Relaxed structures: AgAlSiSe4

In AgAlSiSe4, every Ag atom was replaced by Na or Au. Each began in the structure of AgAlSiSe4, and the atoms and the lattice relaxed within its symmetry.

AgAlSiSe4 (I-4), relaxed in HSE06 (our DFT code):
{"group": "I-4", "cell": {"a": 5.842, "c": 10.233}, "sites": [["Ag", "2a", 0, 0, 0], ["Al", "2d", 0, 0.5, 0.75], ["Se", "8g", 0.2197, 0.2238, 0.3661], ["Si", "2b", 0, 0, 0.5]]}

AgAlSiSe4 (I-4), relaxed in PBEsol (our DFT code):
{"group": "I-4", "cell": {"a": 5.676, "c": 10.305}, "sites": [["Ag", "2a", 0, 0, 0], ["Al", "2d", 0, 0.5, 0.75], ["Se", "8g", 0.2141, 0.2385, 0.364], ["Si", "2b", 0, 0, 0.5]]}

AgAlSiSe4 (I-4), relaxed in AM05 (VASP):
{"group": "I-4", "cell": {"a": 5.732, "c": 10.34}, "sites": [["Ag", "2a", 0, 0, 0], ["Al", "2d", 0, 0.5, 0.75], ["Se", "8g", 0.2176, 0.2338, 0.3656], ["Si", "2b", 0, 0, 0.5]]}

AgAlSiSe4 (I-4), relaxed in SCAN (VASP):
{"group": "I-4", "cell": {"a": 5.776, "c": 10.271}, "sites": [["Ag", "2a", 0, 0, 0], ["Al", "2d", 0, 0.5, 0.75], ["Se", "8g", 0.219, 0.2284, 0.3658], ["Si", "2b", 0, 0, 0.5]]}

AgAlSiSe4 (I-4), relaxed in optB88-vdW (CP2K):
{"group": "I-4", "cell": {"a": 5.837, "c": 10.32}, "sites": [["Ag", "2a", 0, 0, 0], ["Al", "2d", 0, 0.5, 0.75], ["Se", "8g", 0.2153, 0.2318, 0.363], ["Si", "2b", 0, 0, 0.5]]}

NaAlSiSe4 (I-4), relaxed in PBEsol (our DFT code):
{"group": "I-4", "cell": {"a": 6.387, "c": 8.761}, "sites": [["Al", "2d", 0, 0.5, 0.75], ["Na", "2a", 0, 0, 0], ["Se", "8g", 0.2032, 0.7829, 0.6448], ["Si", "2b", 0, 0, 0.5]]}

NaAlSiSe4 (I-4), relaxed in r2SCAN (our DFT code):
{"group": "I-4", "cell": {"a": 6.401, "c": 8.99}, "sites": [["Al", "2d", 0, 0.5, 0.75], ["Na", "2a", 0, 0, 0], ["Se", "8g", 0.1985, 0.7793, 0.6405], ["Si", "2b", 0, 0, 0.5]]}

NaAlSiSe4 (I-4), relaxed in AM05 (VASP):
{"group": "I-4", "cell": {"a": 6.429, "c": 8.957}, "sites": [["Al", "2d", 0, 0.5, 0.75], ["Na", "2a", 0, 0, 0], ["Se", "8g", 0.1979, 0.7804, 0.6422], ["Si", "2b", 0, 0, 0.5]]}

NaAlSiSe4 (I-4), relaxed in SCAN (VASP):
{"group": "I-4", "cell": {"a": 6.374, "c": 8.95}, "sites": [["Al", "2d", 0, 0.5, 0.75], ["Na", "2a", 0, 0, 0], ["Se", "8g", 0.2001, 0.7794, 0.6408], ["Si", "2b", 0, 0, 0.5]]}

NaAlSiSe4 (I-4), relaxed in optB88-vdW (CP2K):
{"group": "I-4", "cell": {"a": 6.399, "c": 9.008}, "sites": [["Al", "2d", 0, 0.5, 0.75], ["Na", "2a", 0, 0, 0], ["Se", "8g", 0.2057, 0.783, 0.6444], ["Si", "2b", 0, 0, 0.5]]}

AuAlSiSe4 (I-4), relaxed in PBEsol (our DFT code):
{"group": "I-4", "cell": {"a": 5.59, "c": 10.463}, "sites": [["Al", "2d", 0, 0.5, 0.75], ["Au", "2a", 0, 0, 0], ["Se", "8g", 0.2127, 0.2442, 0.3642], ["Si", "2b", 0, 0, 0.5]]}

AuAlSiSe4 (I-4), relaxed in r2SCAN (our DFT code):
{"group": "I-4", "cell": {"a": 5.693, "c": 10.475}, "sites": [["Al", "2d", 0, 0.5, 0.75], ["Au", "2a", 0, 0, 0], ["Se", "8g", 0.2179, 0.2337, 0.3664], ["Si", "2b", 0, 0, 0.5]]}

AuAlSiSe4 (I-4), relaxed in AM05 (VASP):
{"group": "I-4", "cell": {"a": 5.633, "c": 10.506}, "sites": [["Al", "2d", 0, 0.5, 0.75], ["Au", "2a", 0, 0, 0], ["Se", "8g", 0.2161, 0.2405, 0.3659], ["Si", "2b", 0, 0, 0.5]]}

AuAlSiSe4 (I-4), relaxed in SCAN (VASP):
{"group": "I-4", "cell": {"a": 5.629, "c": 10.519}, "sites": [["Al", "2d", 0, 0.5, 0.75], ["Au", "2a", 0, 0, 0], ["Se", "8g", 0.218, 0.2377, 0.3667], ["Si", "2b", 0, 0, 0.5]]}

AuAlSiSe4 (I-4), relaxed in optB88-vdW (CP2K):
{"group": "I-4", "cell": {"a": 5.722, "c": 10.548}, "sites": [["Al", "2d", 0, 0.5, 0.75], ["Au", "2a", 0, 0, 0], ["Se", "8g", 0.214, 0.2386, 0.3638], ["Si", "2b", 0, 0, 0.5]]}

NaAlSiSe4 (I-4), held on the lattice of AgAlSiSe4, relaxed in HSE06 (our DFT code):
{"group": "I-4", "cell": {"a": 5.842, "c": 10.234}, "sites": [["Al", "2d", 0, 0.5, 0.75], ["Na", "2a", 0, 0, 0], ["Se", "8g", 0.2138, 0.2182, 0.3627], ["Si", "2b", 0, 0, 0.5]]}

NaAlSiSe4 (I-4), held on the lattice of AgAlSiSe4, relaxed in PBEsol (our DFT code):
{"group": "I-4", "cell": {"a": 5.676, "c": 10.305}, "sites": [["Al", "2d", 0, 0.5, 0.75], ["Na", "2a", 0, 0, 0], ["Se", "8g", 0.2056, 0.2313, 0.3592], ["Si", "2b", 0, 0, 0.5]]}

NaAlSiSe4 (I-4), held on the lattice of AgAlSiSe4, relaxed in r2SCAN (our DFT code):
{"group": "I-4", "cell": {"a": 5.822, "c": 10.227}, "sites": [["Al", "2d", 0, 0.5, 0.75], ["Na", "2a", 0, 0, 0], ["Se", "8g", 0.2135, 0.2203, 0.3625], ["Si", "2b", 0, 0, 0.5]]}

NaAlSiSe4 (I-4), held on the lattice of AgAlSiSe4, relaxed in AM05 (VASP):
{"group": "I-4", "cell": {"a": 5.731, "c": 10.341}, "sites": [["Al", "2d", 0, 0.5, 0.75], ["Na", "2a", 0, 0, 0], ["Se", "8g", 0.2085, 0.2263, 0.3604], ["Si", "2b", 0, 0, 0.5]]}

NaAlSiSe4 (I-4), held on the lattice of AgAlSiSe4, relaxed in SCAN (VASP):
{"group": "I-4", "cell": {"a": 5.776, "c": 10.271}, "sites": [["Al", "2d", 0, 0.5, 0.75], ["Na", "2a", 0, 0, 0], ["Se", "8g", 0.2128, 0.2222, 0.3623], ["Si", "2b", 0, 0, 0.5]]}

NaAlSiSe4 (I-4), held on the lattice of AgAlSiSe4, relaxed in optB88-vdW (CP2K):
{"group": "I-4", "cell": {"a": 5.837, "c": 10.32}, "sites": [["Al", "2d", 0, 0.5, 0.75], ["Na", "2a", 0, 0, 0], ["Se", "8g", 0.2101, 0.2265, 0.3602], ["Si", "2b", 0, 0, 0.5]]}
